Relaxed crystal structures

Ba3ZrNb2O9 (P-3m1), relaxed in HSE06:
{"group": "P-3m1", "cell": {"a": 5.829, "c": 7.126}, "sites": [["Ba", "1a", 0, 0, 0], ["Ba", "2d", "1/3", "2/3", 0.334], ["Zr", "1b", 0, 0, 0.5], ["Nb", "2d", "1/3", "2/3", 0.8383], ["O", "3e", 0.5, 0, 0], ["O", "6i", 0.1695, 0.8305, 0.6713]]}

Ba3ZrNb2O9 (P63/mmc), relaxed in HSE06:
{"group": "P6_3/mmc", "cell": {"a": 5.955, "c": 14.145}, "sites": [["Ba", "2b", 0, 0, 0.25], ["Ba", "4f", "1/3", "2/3", 0.0976], ["Zr", "2a", 0, 0, 0], ["Nb", "4f", "1/3", "2/3", 0.838], ["O", "6h", 0.5069, 0.0138, 0.25], ["O", "12k", 0.8331, 0.6662, 0.0845]]}

Ba2ZrNb2O9 (P63/mmc), relaxed in HSE06:
{"group": "P6_3/mmc", "cell": {"a": 5.925, "c": 14.115}, "sites": [["Ba", "4f", "1/3", "2/3", 0.1145], ["Zr", "2a", 0, 0, 0], ["Nb", "4f", "1/3", "2/3", 0.8489], ["O", "6h", 0.5221, 0.0442, 0.25], ["O", "12k", 0.8266, 0.6532, 0.0789]]}

Ba7Nb4MoO20 (P3m1), relaxed in HSE06:
{"group": "P3m1", "cell": {"a": 5.874, "c": 16.59}, "sites": [["Ba", "1a", 0, 0, 0], ["Ba", "1a", 0, 0, 0.267], ["Ba", "1a", 0, 0, 0.5656], ["Ba", "1b", "1/3", "2/3", 0.4528], ["Ba", "1b", "1/3", "2/3", 0.702], ["Ba", "1c", "2/3", "1/3", 0.0968], ["Ba", "1c", "2/3", "1/3", 0.8482], ["Nb", "1a", 0, 0, 0.7771], ["Nb", "1b", "1/3", "2/3", 0.1796], ["Nb", "1b", "1/3", "2/3", 0.9253], ["Nb", "1c", "2/3", "1/3", 0.625], ["Mo", "1c", "2/3", "1/3", 0.3687], ["O", "1b", "1/3", "2/3", 0.2906], ["O", "1c", "2/3", "1/3", 0.2629], ["O", "3d", 0.1634, 0.8366, 0.1433], ["O", "3d", 0.1627, 0.8373, 0.842], ["O", "3d", 0.4937, 0.5063, 0.9777], ["O", "3d", 0.5069, 0.4931, 0.5706], ["O", "3d", 0.8297, 0.1703, 0.4032], ["O", "3d", 0.838, 0.162, 0.7058]]}

Ba7Nb4MoO20 (P-3m1), relaxed in HSE06:
{"group": "P-3m1", "cell": {"a": 5.86, "c": 16.581}, "sites": [["Mo", "1a", 0, 0, 0], ["Ba", "1b", 0, 0, 0.5], ["Ba", "2c", 0, 0, 0.2336], ["Ba", "2d", "1/3", "2/3", 0.9248], ["Ba", "2d", "1/3", "2/3", 0.6707], ["Nb", "2d", "1/3", "2/3", 0.1509], ["Nb", "2d", "1/3", "2/3", 0.4045], ["O", "2d", "1/3", "2/3", 0.5152], ["O", "6i", 0.1575, 0.8425, 0.0647], ["O", "6i", 0.4938, 0.5062, 0.201], ["O", "6i", 0.1639, 0.8361, 0.3665]]}

BaSrPrNbO6 (P-1), relaxed in HSE06:
{"group": "P-1", "cell": {"a": 5.996, "b": 6.046, "c": 8.504, "alpha": 90.46, "beta": 90.57, "gamma": 89.84}, "sites": [["Ba", "2i", 0.0061, 0.5263, 0.7502], ["Sr", "2i", 0.4896, 0.0351, 0.7517], ["Pr", "1a", 0, 0, 0], ["Pr", "1h", 0.5, 0.5, 0.5], ["Nb", "1b", 0, 0, 0.5], ["Nb", "1e", 0.5, 0.5, 0], ["O", "2i", 0.0902, 0.0039, 0.2736], ["O", "2i", 0.196, 0.2597, 0.5406], ["O", "2i", 0.2347, 0.3086, 0.9689], ["O", "2i", 0.2596, 0.8048, 0.5513], ["O", "2i", 0.3161, 0.7697, 0.9501], ["O", "2i", 0.4309, 0.5425, 0.2268]]}

BaSrPrNbO6 (P-1), relaxed in HSEsol:
{"group": "P-1", "cell": {"a": 5.95, "b": 5.999, "c": 8.435, "alpha": 90.5, "beta": 90.62, "gamma": 89.79}, "sites": [["Ba", "2i", 0.0059, 0.5276, 0.7502], ["Sr", "2i", 0.4885, 0.0365, 0.7519], ["Pr", "1a", 0, 0, 0], ["Pr", "1h", 0.5, 0.5, 0.5], ["Nb", "1b", 0, 0, 0.5], ["Nb", "1e", 0.5, 0.5, 0], ["O", "2i", 0.0924, 0.0042, 0.2736], ["O", "2i", 0.1957, 0.2605, 0.5419], ["O", "2i", 0.2338, 0.309, 0.9679], ["O", "2i", 0.26, 0.8049, 0.5528], ["O", "2i", 0.3167, 0.7706, 0.949], ["O", "2i", 0.4293, 0.5436, 0.227]]}
